Relaxed surfaces of Ta2TiMo (F-43m)

Miller indices refer to the conventional cell with roughly a = 6.5 Å. A slab's termination, or an adsorbate's site, needn't be the most stable one. Unless it was free, the lattice is the bulk crystal's, which may come from another functional.

A (110) slab (4 Mo, 8 Ta and 4 Ti atoms), relaxed in r2SCAN:
16
Lattice="4.5775 0 0 0 6.4735 0 0 0 21.7662" pbc="T T F"
Ta 2.289 1.615 7.442
Ti 0 3.216 7.519
Ta 0 0.037 7.583
Mo 2.289 4.884 7.692
Mo 0 1.599 9.728
Ta 0 4.856 9.697
Ti 2.289 0.016 9.754
Ta 2.289 3.197 9.754
Ti 0 3.253 12.012
Mo 2.289 4.836 12.038
Ta 0 6.434 12.013
Ta 2.289 1.619 12.069
Mo 0 1.647 14.074
Ta 2.289 3.274 14.183
Ti 2.289 6.453 14.248
Ta 0 4.852 14.324

A (110) slab with F added as an adsorbate (1 F, 8 Mo, 16 Ta and 8 Ti atoms), relaxed in r2SCAN with the first 16 atoms held:
33
Lattice="4.5775 6.4735 0 -4.5775 6.4735 0 0 0 21.7662" pbc="T T F"
Ta -2.289 8.088 6.192
Ta 2.289 8.088 6.192
Ta 0 0.037 6.333
Ti 0 3.216 6.269
Ta 0 6.511 6.333
Ti 0 9.689 6.269
Mo -2.289 4.884 6.442
Mo 2.289 4.884 6.442
Ta 0 4.856 8.447
Ta 0 11.329 8.447
Mo 0 1.599 8.478
Ti -2.289 6.49 8.504
Ti 2.289 6.49 8.504
Mo 0 8.072 8.478
Ta -2.289 9.671 8.504
Ta 2.289 9.671 8.504
Ti 0.003 9.706 10.748
Ti -0.005 3.256 10.757
Mo -2.305 4.841 10.781
Mo 2.282 4.823 10.794
Ta -0.003 6.44 10.78
Ta -2.292 8.089 10.809
Ta 2.289 8.086 10.813
Ta 0.002 12.913 10.769
Mo -0.012 1.698 12.854
Ta 2.258 3.244 12.927
Mo 0.073 8.126 12.873
Ta 2.238 9.736 12.904
Ti 2.333 6.437 12.985
Ti -2.428 6.473 13.043
Ta -0.029 4.877 13.101
Ta -0.034 11.286 13.062
F -0.901 6.326 14.387

A (110) slab with F added as an adsorbate (1 F, 8 Mo, 16 Ta and 8 Ti atoms), relaxed in r2SCAN with the first 16 atoms held:
33
Lattice="4.5775 6.4735 0 -4.5775 6.4735 0 0 0 21.7662" pbc="T T F"
Ta -2.289 8.088 6.192
Ta 2.289 8.088 6.192
Ta 0 0.037 6.333
Ti 0 3.216 6.269
Ta 0 6.511 6.333
Ti 0 9.689 6.269
Mo -2.289 4.884 6.442
Mo 2.289 4.884 6.442
Ta 0 4.856 8.447
Ta 0 11.329 8.447
Mo 0 1.599 8.478
Ti -2.289 6.49 8.504
Ti 2.289 6.49 8.504
Mo 0 8.072 8.478
Ta -2.289 9.671 8.504
Ta 2.289 9.671 8.504
Ti -0.001 3.241 10.778
Mo -2.282 4.829 10.786
Mo 2.291 4.847 10.778
Ta -0.002 6.431 10.751
Ta -2.278 8.092 10.817
Ta 2.27 8.097 10.825
Ti -0.003 9.735 10.76
Ta -0.007 12.916 10.779
Mo 0.11 8.134 12.773
Mo -0.097 1.627 12.893
Ta 2.265 3.248 12.98
Ta -2.241 3.286 12.954
Ti 2.325 6.452 13.005
Ta -0.003 4.869 13.051
Ti -2.325 6.503 13.05
Ta -0.02 11.299 13.057
F -2.802 8.04 14.313

A (110) slab with F added as an adsorbate (1 F, 8 Mo, 16 Ta and 8 Ti atoms), relaxed in r2SCAN with the first 16 atoms held:
33
Lattice="4.5775 6.4735 0 -4.5775 6.4735 0 0 0 21.7662" pbc="T T F"
Ta -2.289 8.088 6.192
Ta 2.289 8.088 6.192
Ta 0 0.037 6.333
Ti 0 3.216 6.269
Ta 0 6.511 6.333
Ti 0 9.689 6.269
Mo -2.289 4.884 6.442
Mo 2.289 4.884 6.442
Ta 0 4.856 8.447
Ta 0 11.329 8.447
Mo 0 1.599 8.478
Ti -2.289 6.49 8.504
Ti 2.289 6.49 8.504
Mo 0 8.072 8.478
Ta -2.289 9.671 8.504
Ta 2.289 9.671 8.504
Ti -0.005 9.713 10.748
Ti -0.006 3.247 10.763
Mo -2.278 4.835 10.823
Mo 2.291 4.831 10.799
Ta -0.002 6.447 10.763
Ta -2.293 8.08 10.812
Ta 2.288 8.095 10.807
Ta -0.006 12.9 10.765
Mo -0.049 1.653 12.814
Mo -0.039 8.151 12.836
Ta 2.258 3.213 12.944
Ta -2.218 3.277 12.974
Ti 2.276 6.514 12.996
Ta -0.097 11.288 13.049
Ta 0.075 4.875 13.054
Ti -2.234 6.434 13.057
F -3.016 5.033 14.387

A (110) slab with F added as an adsorbate (1 F, 8 Mo, 16 Ta and 8 Ti atoms), relaxed in r2SCAN with the first 16 atoms held:
33
Lattice="4.5775 6.4735 0 -4.5775 6.4735 0 0 0 21.7662" pbc="T T F"
Ta -2.289 8.088 6.192
Ta 2.289 8.088 6.192
Ta 0 0.037 6.333
Ti 0 3.216 6.269
Ta 0 6.511 6.333
Ti 0 9.689 6.269
Mo -2.289 4.884 6.442
Mo 2.289 4.884 6.442
Ta 0 4.856 8.447
Ta 0 11.329 8.447
Mo 0 1.599 8.478
Ti -2.289 6.49 8.504
Ti 2.289 6.49 8.504
Mo 0 8.072 8.478
Ta -2.289 9.671 8.504
Ta 2.289 9.671 8.504
Ti 0 3.26 10.789
Mo -2.297 4.829 10.799
Mo 2.297 4.829 10.799
Ta 0 6.428 10.782
Ta -2.283 8.081 10.794
Ta 2.283 8.081 10.794
Ti 0 9.698 10.771
Ta 0 12.918 10.769
Mo 0 1.668 12.8
Mo 0 8.063 12.829
Ta -2.252 9.718 12.913
Ta 2.252 9.718 12.913
Ti -2.29 6.452 12.992
Ti 2.29 6.452 12.992
Ta 0 11.33 13.069
Ta 0 4.826 13.392
F 0 5.002 15.267
